Relaxed crystal structures

ZrTa3C4 (I4/mmm), relaxed in r2SCAN:
{"group": "I4/mmm", "cell": {"a": 4.518, "c": 9.025}, "sites": [["Zr", "2a", 0, 0, 0], ["Ta", "2b", 0, 0, 0.5], ["Ta", "4d", 0, 0.5, 0.25], ["C", "4c", 0, 0.5, 0], ["C", "4e", 0, 0, 0.2532]]}

ZrTa3C4 (Cmmm), relaxed in r2SCAN:
{"group": "Cmmm", "cell": {"a": 9.02, "b": 6.397, "c": 3.194}, "sites": [["Zr", "2a", 0, 0, 0], ["Ta", "2b", 0.5, 0, 0], ["Ta", "4f", 0.25, 0.25, 0.5], ["C", "4g", 0.2544, 0, 0], ["C", "4j", 0, 0.2589, 0.5]]}

Zr2CdTl (Cmmm), relaxed in r2SCAN:
{"group": "Cmmm", "cell": {"a": 6.324, "b": 8.721, "c": 3.175}, "sites": [["Zr", "4e", 0.25, 0.25, 0], ["Cd", "2c", 0.5, 0, 0.5], ["Tl", "2d", 0, 0, 0.5]]}

Zr2CdTl (P4/mmm), relaxed in r2SCAN:
{"group": "P4/mmm", "cell": {"a": 4.483, "c": 4.354}, "sites": [["Zr", "2e", 0, 0.5, 0.5], ["Cd", "1a", 0, 0, 0], ["Tl", "1c", 0.5, 0.5, 0]]}

Zr6CdTl (Fm-3m), relaxed in r2SCAN:
{"group": "Fm-3m", "cell": {"a": 8.921}, "sites": [["Zr", "24d", 0, 0.25, 0.25], ["Cd", "4a", 0, 0, 0], ["Tl", "4b", 0.5, 0.5, 0.5]]}

ZrCu2Al5 (I4/mmm), relaxed in r2SCAN:
{"group": "I4/mmm", "cell": {"a": 4.077, "c": 14.454}, "sites": [["Zr", "2a", 0, 0, 0], ["Cu", "4e", 0, 0, 0.2434], ["Al", "2b", 0, 0, 0.5], ["Al", "8g", 0, 0.5, 0.1442]]}

HfZr3C4 (Pm-3m), relaxed in r2SCAN:
{"group": "Pm-3m", "cell": {"a": 4.694}, "sites": [["Hf", "1a", 0, 0, 0], ["Zr", "3c", 0, 0.5, 0.5], ["C", "1b", 0.5, 0.5, 0.5], ["C", "3d", 0.5, 0, 0]]}

ZrZnAl2 (P4/mmm), relaxed in r2SCAN:
{"group": "P4/mmm", "cell": {"a": 4.077, "c": 4.021}, "sites": [["Zr", "1a", 0, 0, 0], ["Zn", "1c", 0.5, 0.5, 0], ["Al", "2e", 0, 0.5, 0.5]]}

Zr2TlIn (P4/mmm), relaxed in r2SCAN:
{"group": "P4/mmm", "cell": {"a": 4.485, "c": 4.416}, "sites": [["Zr", "2e", 0, 0.5, 0.5], ["In", "1a", 0, 0, 0], ["Tl", "1c", 0.5, 0.5, 0]]}

ZrTa3C4 (R-3m), relaxed in r2SCAN:
{"group": "R-3m", "cell": {"a": 3.194, "c": 31.341}, "sites": [["Zr", "3a", 0, 0, 0], ["Ta", "3b", 0, 0, 0.5], ["Ta", "6c", 0, 0, 0.2482], ["C", "6c", 0, 0, 0.1259], ["C", "6c", 0, 0, 0.3784]]}
